Relaxed crystal structures

Rh4SnAs3 (Imm2), relaxed in r2SCAN:
{"group": "Imm2", "cell": {"a": 3.606, "b": 11.83, "c": 6.176}, "sites": [["Rh", "4d", 0, 0.1273, 0], ["Rh", "4d", 0, 0.3588, 0.0997], ["Sn", "2a", 0, 0, 0.39], ["As", "2b", 0, 0.5, 0.3734], ["As", "4d", 0, 0.2817, 0.7237]]}

RhAsP (P21/c), relaxed in r2SCAN:
{"group": "P2_1/c", "cell": {"a": 5.943, "b": 5.95, "c": 5.999, "beta": 112.81}, "sites": [["Rh", "4e", 0.2821, 0.0089, 0.2919], ["P", "4e", 0.3413, 0.3719, 0.18], ["As", "4e", 0.1593, 0.6222, 0.3624]]}
